Relaxed surfaces of SrSc2O2 (I4/mmm)

Miller indices refer to the conventional cell with roughly a = 3.8 Å, c = 16.0 Å. A slab's termination, or an adsorbate's site, needn't be the most stable one. Unless it was free, the lattice is the bulk crystal's, which may come from another functional.

A (001) slab (4 O, 4 Sc and 2 Sr atoms), relaxed in PBEsol with the first 5 atoms held:
10
Lattice="3.7681 0 0 0 3.7681 0 0 0 28.3263" pbc="T T F"
Sr 0 0 12.575
Sc 1.884 1.884 15.751
O 1.884 0 16.601
O 0 1.884 16.601
Sc 0 0 17.45
Sc 0 0 7.884
O 1.884 0 8.557
O 0 1.884 8.557
Sc 1.884 1.884 9.512
Sr 1.884 1.884 20.458

A (107) slab (12 O, 12 Sc and 6 Sr atoms), relaxed in PBEsol with the first 13 atoms held:
30
Lattice="3.7681 0 0 -1.884 15.4515 0 0 0 27.6712" pbc="T T F"
O 0 11.117 11.627
Sc 0 9.066 11.883
Sr 1.884 2.587 12.118
Sc 1.884 11.56 12.352
O 1.884 9.509 12.608
O 0 7.901 13.59
Sc 0 5.85 13.847
Sr 0 14.823 14.081
Sc 1.884 8.343 14.315
O 1.884 6.293 14.572
O 0 4.685 15.554
Sc 0 2.634 15.81
Sr 0 11.606 16.044
O 1.884 2.439 7.97
Sc 1.884 0.412 8.122
O 0 0.639 8.663
Sc 0 2.714 8.674
O 0 14.365 9.508
Sc 0 12.415 10.039
Sr 1.884 5.967 10.227
Sc 1.884 14.857 10.396
O 1.884 12.743 10.596
Sc 1.884 5.122 16.289
O 1.884 3.043 16.533
O 0 1.411 17.5
Sc 1.884 14.851 17.78
Sr 0 8.197 17.947
Sc 1.884 1.799 18.174
O 0 15.205 18.421
Sr 0 4.774 19.79

A (103) slab (10 O, 10 Sc and 5 Sr atoms), relaxed in PBEsol:
25
Lattice="3.7681 0 0 -1.884 9.8371 0 0 0 29.2779" pbc="T T F"
O 1.884 3.369 7.792
Sc 0 3.961 8.249
Sr 1.884 7.771 8.524
Sc 1.884 1.581 8.822
O 0 2.214 9.275
O 1.884 1.172 10.824
Sc 0 1.843 11.335
Sr 1.884 5.5 11.519
Sc 0 9.19 11.835
O 0 0.046 12.335
O 0 8.797 13.864
Sc 1.884 9.5 14.36
Sr 1.884 3.342 14.639
Sc 0 7.021 14.917
O 1.884 7.724 15.414
O 0 6.638 16.943
Sc 1.884 7.332 17.442
Sr 1.884 1.184 17.759
Sc 0 4.841 17.943
O 1.884 5.512 18.454
O 0 4.47 20.002
Sc 1.884 5.103 20.456
Sr 0 8.751 20.754
Sc 0 2.723 21.029
O 1.884 3.315 21.486
